Relaxed structures from a DFT study of an O vacancy near the interface of SiO2 on Si0.75Ge0.25(001) strained to Si

They can include metastable forms and reference structures, such as a clean host or a free molecule. Learned potentials proposed many of the starting structures, and made any amorphous part.

A reaction's end (FGe20H7O68Si113), relaxed in HSE06:
209
Lattice="10.8886 0 0 0 10.8886 0 0.5327 0.1803 30.2467" pbc="T T T"
O 2.825 8.209 0.168
O 8.329 2.727 0.274
Si 1.67 7.111 0.606
Si 3.945 9.331 0.64
Si 1.296 1.299 0.73
Si 4.432 4.129 0.656
Si 7.26 1.577 0.781
Si 7.473 7.396 0.782
Si 9.166 9.122 0.762
Si 9.445 3.795 0.852
Si 2.834 5.434 1.853
Si 5.593 8.22 1.949
Si 2.83 0.046 1.983
Si 8.33 5.54 1.986
Si 0.111 8.213 1.978
Si 5.695 2.778 2.074
Si 8.306 10.865 2.106
Si 0.056 2.627 2.187
Si 4.217 1.418 3.332
Si 1.514 4.091 3.318
Si 4.214 6.797 3.264
Si 7.008 4.167 3.41
Si 9.709 6.824 3.385
Si 1.478 9.565 3.354
Si 6.861 9.569 3.41
Si 9.621 1.299 3.526
Si 2.881 2.78 4.711
Ge 5.537 5.466 4.747
Si 2.88 8.188 4.658
Si 8.303 8.207 4.709
Ge 5.514 0.039 4.79
Si 8.319 2.775 4.785
Ge 0.151 5.427 4.761
Ge 0.13 10.838 4.844
Ge 1.542 6.852 6.131
Ge 6.947 6.862 6.144
Si 4.158 9.519 6.14
Ge 1.522 1.418 6.15
Ge 6.933 1.429 6.176
Si 4.189 4.101 6.156
Si 9.668 4.079 6.179
Si 9.609 9.498 6.19
Si 5.546 2.781 7.54
Si 8.306 5.449 7.513
Si 2.87 5.466 7.545
Si 5.544 8.216 7.526
Si 11.004 8.173 7.521
Si 2.848 10.893 7.525
Si 8.293 10.905 7.545
Si 11.016 2.746 7.557
Si 4.183 1.407 8.858
Si 9.635 1.393 8.911
Si 1.509 4.09 8.893
Si 6.946 4.106 8.885
Si 9.648 6.816 8.868
Si 4.203 6.857 8.907
Si 1.475 9.534 8.872
Si 6.914 9.557 8.891
Si 8.294 8.182 10.209
Si 2.879 2.756 10.26
Si 8.289 2.77 10.278
Ge 10.993 5.431 10.262
Ge 5.573 5.46 10.278
Si 2.843 8.23 10.265
Ge 5.521 10.942 10.258
Ge 10.993 10.876 10.28
Si 9.59 9.495 11.631
Ge 1.53 1.381 11.666
Ge 6.885 1.444 11.698
Si 4.215 4.088 11.676
Si 9.631 4.094 11.687
Ge 1.502 6.822 11.662
Ge 6.975 6.851 11.687
Si 4.15 9.61 11.667
Si 11.015 2.735 12.998
Si 2.903 5.453 13.038
Si 10.928 8.137 13
Si 5.546 8.274 12.953
Si 8.222 10.845 12.972
Si 8.316 5.448 13.105
Si 2.854 10.933 13.148
Si 5.524 2.809 13.153
Si 9.602 1.322 14.226
Si 1.526 4.063 14.341
Si 4.253 6.931 14.315
Si 1.409 9.454 14.323
Si 6.858 9.553 14.396
Si 6.943 4.155 14.514
Si 9.633 6.835 14.487
Si 4.172 1.472 14.573
Si 10.878 10.789 15.567
Si 8.36 2.661 15.682
Si 2.794 8.147 15.691
Ge 11.1 5.421 15.757
Ge 5.708 5.789 15.817
Si 8.228 8.239 15.777
Si 2.981 3.056 15.922
Ge 5.569 10.935 15.887
O 1.035 0.876 16.361
Si 10.064 3.644 16.939
Si 4.009 4.803 17.044
Si 1.968 6.407 17.042
Si 9.406 9.758 17.042
Si 7.289 1.171 17.146
Si 3.947 9.619 17.072
O 2.296 2.662 17.413
Si 0.792 2.044 17.452
Ge 6.908 7.199 17.479
O 8.37 10.909 17.659
H 3.006 10.538 17.768
O 10.142 8.877 18.231
H 9.609 4.035 18.285
O 4.91 4.12 18.252
O 6.689 2.088 18.36
O 1.209 6.972 18.444
Si 5.31 8.578 18.608
O 11.197 1.339 18.82
Si 6.182 3.488 19.016
O 7.454 4.511 19.099
O 9.591 6.4 19.11
Si 10.704 7.591 19.053
Si 8.002 6.035 19.336
H 2.164 5.873 19.537
O 5.916 9.847 19.469
F 2.76 5.157 19.587
O 4.688 7.549 19.737
Si 10.883 1.248 20.394
O 5.685 3.178 20.507
O 11.097 8.116 20.53
O 9.288 1.134 20.724
O 7.788 6.335 20.932
O 0.672 10.755 20.921
O 4.651 0.803 21.003
Si 5.605 10.398 20.965
O 0.581 2.58 21.062
O 3.171 2.914 21.348
Si 4.668 2.36 21.445
Si 4.532 7.655 21.353
Si 10.928 9.387 21.517
O 7.014 10.825 21.61
O 3.033 7.176 21.731
O 9.338 9.621 21.746
Si 8.582 0.163 21.826
O 4.846 9.198 21.76
O 1.49 4.909 21.907
Si 1.719 3.287 21.953
O 5.565 6.714 22.15
Si 7.053 6.137 22.37
Si 2.356 6.04 22.67
O 7.002 4.581 22.828
O 5.261 2.54 22.94
O 0.766 9.097 22.916
O 8.795 0.803 23.285
O 1.521 2.696 23.439
O 3.55 5.233 23.394
O 7.757 6.975 23.567
Si 6.256 3.496 23.78
O 1.462 6.747 23.805
H 1.974 3.119 24.171
Si 0.691 8.11 24.186
O 10.06 7.744 24.507
O 7.297 2.548 24.562
Si 8.14 1.179 24.703
O 5.405 4.298 24.903
Si 3.999 5.08 24.926
Si 8.607 7.234 24.922
O 7.193 10.829 25.186
O 1.353 8.815 25.458
O 2.81 4.196 25.593
O 4.148 6.535 25.589
O 9.364 1.452 25.721
O 8.73 5.837 25.745
O 7.967 8.388 25.873
O 5.453 8.839 25.987
Si 6.897 9.571 26.169
H 2.914 10.66 26.183
O 0.784 2.714 26.417
Si 4.562 7.661 26.672
Si 2.17 9.495 26.671
Si 10.173 2.25 26.86
Si 2.06 3.582 26.885
O 9.361 3.621 27.193
Si 8.979 5.201 27.213
O 3.224 8.376 27.238
O 3.128 2.632 27.629
O 5.294 4.18 27.678
O 6.938 10.193 27.672
O 1.644 4.804 27.841
O 5.403 6.862 27.815
O 1.119 9.983 27.803
O 10.195 6.033 27.917
O 5.394 1.473 27.993
O 10.349 1.197 28.085
O 7.613 5.38 28.051
Si 4.589 2.842 28.28
Si 6.037 5.468 28.353
Si 6.169 0.252 28.737
Si 0.583 5.551 28.798
Si 11.036 10.796 28.805
O 9.941 9.773 29.433
O 1.379 6.752 29.528
H 7.732 7.333 29.595
O 5.111 10.223 29.552
O 7.23 0.951 29.725
O 4.447 3.14 29.864
O 10.908 4.488 29.863
H 2.391 2.434 30.022
O 5.803 5.374 29.959
O 0.965 0.4 30.101

A reaction's end (FGe20H7O68Si113), relaxed in HSE06:
209
Lattice="10.8886 0 0 0 10.8886 0 0.5327 0.1803 30.2467" pbc="T T T"
O 2.817 8.207 0.187
O 8.319 2.727 0.281
Si 4.408 4.134 0.647
Si 1.663 7.109 0.62
Si 1.283 1.288 0.726
Si 3.933 9.331 0.66
Si 7.245 1.58 0.784
Si 7.457 7.397 0.79
Si 9.15 9.124 0.768
Si 9.437 3.793 0.861
Si 2.823 5.433 1.867
Si 2.815 0.046 1.994
Si 8.317 5.539 1.99
Si 0.096 8.213 1.983
Si 5.582 8.219 1.966
Si 5.674 2.781 2.067
Si 8.29 10.866 2.112
Si 0.046 2.618 2.191
Si 4.205 1.419 3.338
Si 1.502 4.085 3.327
Si 4.203 6.795 3.279
Si 6.991 4.165 3.41
Si 9.694 6.823 3.389
Si 1.463 9.563 3.362
Si 6.851 9.568 3.424
Si 9.608 1.296 3.534
Si 2.872 2.778 4.722
Si 2.866 8.19 4.668
Si 8.294 8.204 4.72
Ge 5.501 0.041 4.799
Si 8.304 2.775 4.789
Ge 0.136 5.426 4.766
Ge 5.529 5.463 4.758
Ge 0.118 10.835 4.854
Ge 1.524 6.854 6.138
Ge 1.513 1.415 6.161
Ge 6.922 1.431 6.186
Si 4.183 4.096 6.169
Si 9.654 4.079 6.186
Ge 6.938 6.859 6.156
Si 4.146 9.52 6.151
Si 9.602 9.493 6.201
Si 8.297 5.447 7.53
Si 2.856 5.467 7.542
Si 5.534 8.215 7.533
Si 10.994 8.174 7.542
Si 2.839 10.894 7.542
Si 8.286 10.903 7.549
Si 11.003 2.746 7.562
Si 5.54 2.778 7.562
Si 4.176 1.403 8.883
Si 9.625 1.39 8.916
Si 1.502 4.093 8.893
Si 6.942 4.104 8.91
Si 9.637 6.814 8.889
Si 4.184 6.854 8.906
Si 1.468 9.538 8.895
Si 6.907 9.557 8.895
Si 8.277 8.185 10.223
Si 2.869 2.769 10.27
Si 8.287 2.755 10.298
Ge 10.989 5.424 10.272
Ge 5.546 5.462 10.282
Si 2.842 8.227 10.279
Ge 5.525 10.933 10.276
Ge 10.985 10.89 10.299
Si 9.575 9.506 11.638
Ge 1.524 1.408 11.683
Ge 6.878 1.437 11.729
Si 4.207 4.088 11.699
Si 9.646 4.072 11.699
Ge 1.5 6.817 11.669
Ge 6.933 6.86 11.688
Si 4.164 9.592 11.685
Si 8.27 5.417 13.045
Si 10.918 8.141 12.983
Si 5.538 8.269 13.025
Si 8.217 10.843 13.009
Si 11.035 2.75 13.066
Si 2.904 5.462 13.063
Si 2.878 10.955 13.12
Si 5.509 2.804 13.184
Si 9.592 1.327 14.268
Si 1.424 9.495 14.253
Si 1.555 4.108 14.417
Si 9.557 6.815 14.384
Si 4.224 6.922 14.388
Si 6.939 4.159 14.521
Si 6.857 9.566 14.465
Si 4.165 1.457 14.613
Si 10.914 10.775 15.545
Si 8.322 2.651 15.729
Ge 10.967 5.455 15.69
Si 2.766 8.237 15.669
Si 8.238 8.174 15.765
Ge 5.715 5.786 15.864
Si 2.993 3.03 16.006
Ge 5.582 10.966 15.982
O 1.05 0.881 16.349
Si 10.053 3.656 16.918
Si 1.642 6.654 16.95
Si 9.489 9.648 16.993
H 2.673 5.611 17.101
Si 3.96 9.608 17.119
Si 4.519 4.33 17.18
Si 7.406 1.095 17.254
Si 0.753 2.037 17.442
O 2.249 2.675 17.47
Ge 6.963 7.146 17.522
O 8.445 10.769 17.555
O 5.727 3.37 17.72
H 3.043 10.508 17.871
H 9.686 4.083 18.275
O 10.094 8.887 18.308
O 1.146 7.115 18.436
F 3.969 4.889 18.579
Si 5.364 8.549 18.619
O 7.291 1.778 18.747
O 11.113 1.3 18.777
Si 6.619 3.215 19.058
O 7.691 4.42 19.242
O 9.626 6.416 19.236
Si 10.691 7.641 19.151
Si 8.059 5.999 19.411
O 5.972 9.844 19.446
O 4.767 7.549 19.777
Si 10.887 1.295 20.371
O 5.713 3.187 20.374
O 11.106 8.179 20.613
O 9.319 1.23 20.791
O 4.668 0.83 20.904
O 0.639 2.659 20.911
Si 5.645 10.437 20.923
O 0.689 10.826 20.942
O 7.742 6.367 20.97
O 3.22 2.983 21.206
Si 4.696 2.388 21.336
Si 4.565 7.713 21.377
O 1.585 5.007 21.647
Si 10.939 9.472 21.564
O 7.027 10.91 21.587
O 3.048 7.299 21.731
Si 8.588 0.24 21.85
Si 1.768 3.387 21.792
O 4.901 9.257 21.756
O 9.346 9.702 21.774
O 5.542 6.757 22.228
Si 7.027 6.164 22.412
Si 2.326 6.116 22.558
O 5.26 2.569 22.842
O 6.982 4.6 22.844
O 0.758 9.208 22.98
O 8.76 0.861 23.321
O 1.528 2.854 23.293
O 3.462 5.286 23.354
O 7.744 6.988 23.606
O 1.334 6.751 23.654
Si 6.202 3.508 23.759
H 1.96 3.274 24.041
Si 0.664 8.125 24.169
O 10.03 7.808 24.523
O 7.204 2.555 24.585
Si 8.079 1.205 24.731
O 5.307 4.303 24.849
Si 3.92 5.116 24.88
Si 8.597 7.259 24.953
O 7.152 10.834 25.195
O 2.731 4.232 25.549
O 1.387 8.707 25.469
O 4.092 6.556 25.573
O 9.291 1.483 25.76
O 8.747 5.86 25.767
O 7.943 8.399 25.91
O 5.426 8.839 25.98
Si 6.864 9.577 26.181
H 2.867 10.637 26.156
O 0.751 2.708 26.399
Si 4.537 7.662 26.667
Si 2.15 9.466 26.671
Si 10.145 2.262 26.877
Si 2.024 3.591 26.852
O 9.361 3.644 27.227
Si 8.976 5.223 27.237
O 3.222 8.386 27.274
O 3.118 2.655 27.579
O 5.303 4.173 27.662
O 6.902 10.197 27.683
O 1.611 4.798 27.83
O 5.386 6.851 27.792
O 1.076 9.966 27.778
O 5.358 1.472 28.002
O 10.182 6.056 27.954
O 10.34 1.201 28.094
O 7.603 5.397 28.061
Si 4.565 2.852 28.262
Si 6.024 5.467 28.345
Si 6.142 0.259 28.749
Si 0.577 5.551 28.81
Si 11.02 10.789 28.8
O 9.921 9.777 29.438
O 1.39 6.742 29.537
H 7.708 7.34 29.604
O 5.095 10.23 29.575
O 7.212 0.963 29.724
O 4.403 3.164 29.844
O 10.907 4.485 29.877
H 2.374 2.426 30.018
O 5.777 5.38 29.95
O 0.972 0.38 30.087
